Relaxed surfaces of HfGaGe (Cmcm)

Miller indices refer to the conventional cell with roughly a = 3.8 Å, b = 14.8 Å, c = 3.8 Å. A slab's termination, or an adsorbate's site, needn't be the most stable one. Unless it was free, the lattice is the bulk crystal's, which may come from another functional.

A (010) slab with Ga2Ge2 beyond the crystal's formula (4 Ga, 4 Ge and 2 Hf atoms), relaxed in r2SCAN:
10
Lattice="3.8071 0 0 0 3.7828 0 0 0 25.1997" pbc="T T F"
Ge 1.904 0.946 7.839
Ga 0 2.837 7.815
Ge 1.904 2.837 10.078
Hf 0 0.946 10.327
Ga 1.904 0.946 12.596
Ga 0 2.837 12.604
Hf 1.904 2.837 14.873
Ge 0 0.946 15.122
Ga 1.904 0.946 17.384
Ge 0 2.837 17.361

A (010) slab with Ga2Ge2 beyond the crystal's formula (4 Ga, 4 Ge and 2 Hf atoms), relaxed in r2SCAN:
10
Lattice="3.8071 0 0 0 3.7828 0 0 0 26.8601" pbc="T T F"
Ge 0 0.946 7.868
Ga 1.904 0.946 9.748
Ga 0 2.837 9.716
Hf 1.904 2.837 12.005
Ge 0 0.946 12.457
Ge 0 2.837 14.403
Hf 1.904 0.946 14.855
Ga 0 0.946 17.144
Ga 1.904 2.837 17.112
Ge 0 2.837 18.992

A (010) slab with Ga8Ge4 beyond the crystal's formula (12 Ga, 8 Ge and 4 Hf atoms), relaxed in r2SCAN:
24
Lattice="5.3669 0 0 -0.0345 5.3668 0 0 0 27.7332" pbc="T T F"
Ga 0.667 0.671 7.406
Ga 3.333 3.354 7.406
Ge 3.35 0.671 8.275
Ge 0.649 3.354 8.275
Ga 2 2.013 10.163
Ga 4.683 2.013 10.157
Ga 1.982 4.696 10.157
Ga 4.666 4.696 10.163
Hf 0.667 0.671 12.347
Hf 3.333 3.354 12.347
Ge 3.35 0.671 12.944
Ge 0.649 3.354 12.944
Ge 4.683 2.013 14.789
Ge 1.982 4.696 14.789
Hf 2 2.013 15.386
Hf 4.666 4.696 15.386
Ga 0.667 0.671 17.571
Ga 3.35 0.671 17.576
Ga 0.649 3.354 17.576
Ga 3.333 3.354 17.571
Ge 4.683 2.013 19.458
Ge 1.982 4.696 19.458
Ga 2 2.013 20.327
Ga 4.666 4.696 20.327

A (010) slab with Ge2 beyond the crystal's formula (4 Ga, 6 Ge and 4 Hf atoms), relaxed in r2SCAN:
14
Lattice="3.8071 0 0 0 3.7828 0 0 0 29.7599" pbc="T T F"
Ge 1.904 0.946 7.481
Ga 0 2.837 7.588
Hf 1.904 2.837 9.727
Ge 0 0.946 10.294
Ge 0 2.837 12.255
Hf 1.904 0.946 12.624
Ga 0 0.946 14.898
Ga 1.904 2.837 14.862
Hf 0 2.837 17.136
Ge 1.904 0.946 17.504
Ge 1.904 2.837 19.466
Hf 0 0.946 20.033
Ga 1.904 0.946 22.172
Ge 0 2.837 22.279

A (010) slab (4 Ga, 4 Ge and 4 Hf atoms), relaxed in r2SCAN:
12
Lattice="3.8071 0 0 0 3.7828 0 0 0 27.7332" pbc="T T F"
Ge 0 2.837 7.562
Hf 1.904 0.946 7.947
Ga 0 0.946 10.202
Ga 1.904 2.837 10.172
Hf 0 2.837 12.469
Ge 1.904 0.946 12.878
Ge 1.904 2.837 14.856
Hf 0 0.946 15.264
Ga 0 2.837 17.531
Ga 1.904 0.946 17.561
Hf 1.904 2.837 19.786
Ge 0 0.946 20.171

A (010) slab with Ga4 beyond the crystal's formula (12 Ga, 8 Ge and 8 Hf atoms), relaxed in r2SCAN:
28
Lattice="5.3669 0 0 -0.0345 5.3668 0 0 0 29.7599" pbc="T T F"
Ga 0.355 0.357 7.599
Ga 3.042 0.976 7.59
Ga 0.957 3.049 7.59
Ga 3.644 3.668 7.599
Hf 4.683 2.013 9.724
Hf 1.982 4.696 9.725
Ge 2 2.013 10.279
Ge 4.666 4.696 10.283
Ge 0.674 0.677 12.24
Ge 3.326 3.348 12.24
Hf 3.357 0.664 12.631
Hf 0.642 3.361 12.631
Ga 2 2.013 14.906
Ga 4.683 2.013 14.854
Ga 1.982 4.696 14.854
Ga 4.666 4.696 14.906
Hf 0.66 0.678 17.129
Hf 3.34 3.348 17.129
Ge 3.343 0.665 17.52
Ge 0.656 3.361 17.52
Ge 4.683 2.013 19.477
Ge 1.982 4.696 19.481
Hf 2 2.013 20.035
Hf 4.666 4.696 20.036
Ga 0.974 0.365 22.17
Ga 3.661 0.985 22.161
Ga 0.338 3.041 22.161
Ga 3.025 3.66 22.17

A (010) slab with Ge8Hf2 beyond the crystal's formula (6 Ga, 14 Ge and 8 Hf atoms), relaxed in r2SCAN:
28
Lattice="3.7828 0 0 0 7.6143 0 0 0 29.7599" pbc="T T F"
Ge 2.837 1.938 7.44
Ge 2.837 5.674 7.441
Ge 0.946 3.805 7.461
Ga 0.946 7.613 7.594
Hf 0.946 1.952 9.724
Hf 0.946 5.66 9.724
Ge 2.837 7.613 10.204
Ge 2.837 3.806 10.349
Ge 0.946 0.001 12.192
Ge 0.946 3.807 12.273
Hf 2.837 1.892 12.631
Hf 2.837 5.722 12.62
Ga 0.946 1.895 14.864
Ga 2.837 3.816 14.896
Ga 0.946 5.719 14.863
Ga 2.837 7.606 14.897
Hf 0.946 3.818 17.129
Hf 0.946 7.603 17.14
Ge 2.837 1.904 17.487
Ge 2.837 5.71 17.568
Ge 0.946 1.905 19.411
Ge 0.946 5.712 19.556
Hf 2.837 0.051 20.036
Hf 2.837 3.759 20.036
Ga 2.837 5.712 22.166
Ge 0.946 0.036 22.319
Ge 2.837 1.906 22.299
Ge 0.946 3.773 22.32
